Relaxed structures from a DFT study of MoO2I2 adsorbed on Si-terminated hexagonal MoSi2(10-11)

They can include metastable forms and reference structures, such as a clean host or a free molecule. Learned potentials proposed many of the starting structures, and made any amorphous part.

A slab (I2Mo19O2Si42), relaxed in rev-vdW-DF2 with the first 27 atoms held:
65
Lattice="10.3614 0 0 -1.1248 10.3002 0 0 0 22.5" pbc="T T F"
Si 4.466 0.665 6
Si 9.451 2.389 6.018
Si 7.545 4.098 6
Si 2.169 5.822 6.018
Si 0.262 7.532 6
Si 5.248 9.255 6.018
Si 1.502 1.751 6.596
Si 4.58 5.184 6.596
Si 7.659 8.617 6.596
Si 7.383 1.099 7.139
Mo 5.476 2.832 7.148
Si 0.1 4.532 7.139
Mo 8.555 6.265 7.148
Si 3.179 7.965 7.139
Mo 1.273 9.699 7.148
Mo 9.818 0.487 7.717
Mo 2.536 3.92 7.717
Mo 5.614 7.354 7.717
Si 3.408 1.566 8.296
Mo 8.417 3.292 8.287
Si 6.487 4.999 8.296
Mo 1.134 6.726 8.287
Si -0.796 8.433 8.296
Mo 4.213 10.159 8.287
Si 0.491 2.657 8.839
Si 3.57 6.09 8.839
Si 6.649 9.524 8.839
Si 1.385 0.367 9.376
Si 6.376 2.096 9.416
Si 4.466 3.803 9.369
Si 9.442 5.565 9.424
Si 7.541 7.231 9.383
Si 2.158 8.945 9.418
Si 8.777 1.473 10.076
Si 1.47 4.902 10.064
Si 4.583 8.346 10.075
Si 4.305 0.792 10.492
Mo 5.459 5.986 10.492
Mo 8.502 9.401 10.471
Mo 2.325 2.517 10.557
Si 7.319 4.219 10.568
Si 0.087 7.696 10.586
Mo 9.754 3.664 11.087
Mo 6.727 0.201 11.214
Mo 2.542 7.059 11.17
Mo 5.242 3.03 11.607
Mo 1.055 9.901 11.614
Mo 8.397 6.486 11.681
Si 0.249 1.251 11.816
Si 3.339 4.689 11.827
Si 6.481 8.149 11.809
Si 3.477 9.284 12.233
Si 7.649 2.405 12.34
Si 0.482 5.968 12.356
Si 3.519 1.488 12.712
Si 1.282 3.65 12.681
Si 8.796 0 12.843
Si 9.363 8.62 12.837
Si 5.86 5.006 12.936
Si 4.57 6.937 12.852
O 7.463 5.52 13.365
O 8.212 3.001 13.809
Mo 9.193 4.67 13.786
I 0.955 2.984 15.12
I -0.523 6.517 15.646

A slab (I2Mo19O2Si42), relaxed in rev-vdW-DF2 with the first 27 atoms held:
65
Lattice="10.3614 0 0 -1.1248 10.3002 0 0 0 22.5" pbc="T T F"
Si 4.466 0.665 6
Si 9.451 2.389 6.018
Si 7.545 4.098 6
Si 2.169 5.822 6.018
Si 0.262 7.532 6
Si 5.248 9.255 6.018
Si 1.502 1.751 6.596
Si 4.58 5.184 6.596
Si 7.659 8.617 6.596
Si 7.383 1.099 7.139
Mo 5.476 2.832 7.148
Si 0.1 4.532 7.139
Mo 8.555 6.265 7.148
Si 3.179 7.965 7.139
Mo 1.273 9.699 7.148
Mo 9.818 0.487 7.717
Mo 2.536 3.92 7.717
Mo 5.614 7.354 7.717
Si 3.408 1.566 8.296
Mo 8.417 3.292 8.287
Si 6.487 4.999 8.296
Mo 1.134 6.726 8.287
Si -0.796 8.433 8.296
Mo 4.213 10.159 8.287
Si 0.491 2.657 8.839
Si 3.57 6.09 8.839
Si 6.649 9.524 8.839
Si 1.386 0.361 9.386
Si 6.365 2.079 9.426
Si 4.465 3.799 9.379
Si 9.453 5.527 9.417
Si 7.542 7.24 9.375
Si 2.174 8.995 9.439
Si 8.791 1.482 10.077
Si 1.481 4.886 10.065
Si 4.556 8.35 10.077
Mo 2.349 2.522 10.47
Si 7.382 4.239 10.495
Si 0.022 7.666 10.529
Mo 8.537 9.425 10.5
Si 4.305 0.803 10.574
Mo 5.377 5.959 10.579
Mo 2.404 7.062 11.124
Mo 6.748 0.208 11.195
Mo 9.814 3.625 11.211
Mo 5.264 3.041 11.612
Mo 8.329 6.471 11.612
Mo 1.142 9.94 11.677
Si 0.324 1.268 11.805
Si 3.338 4.677 11.817
Si 6.423 8.139 11.879
Si 7.697 2.444 12.245
Si 0.352 5.863 12.375
Si 6.614 4.922 12.725
Si 3.629 9.768 12.662
Si 3.229 1.793 12.816
Si 1.526 3.462 12.845
Si 4.439 7.129 12.766
Si 8.813 0.053 12.88
Si 9.059 8.444 12.924
O 0.295 8.878 13.355
Mo 2.136 7.946 13.484
O 3.743 6.875 14.224
I 0.662 6.088 15.116
I 3.279 10.037 15.355
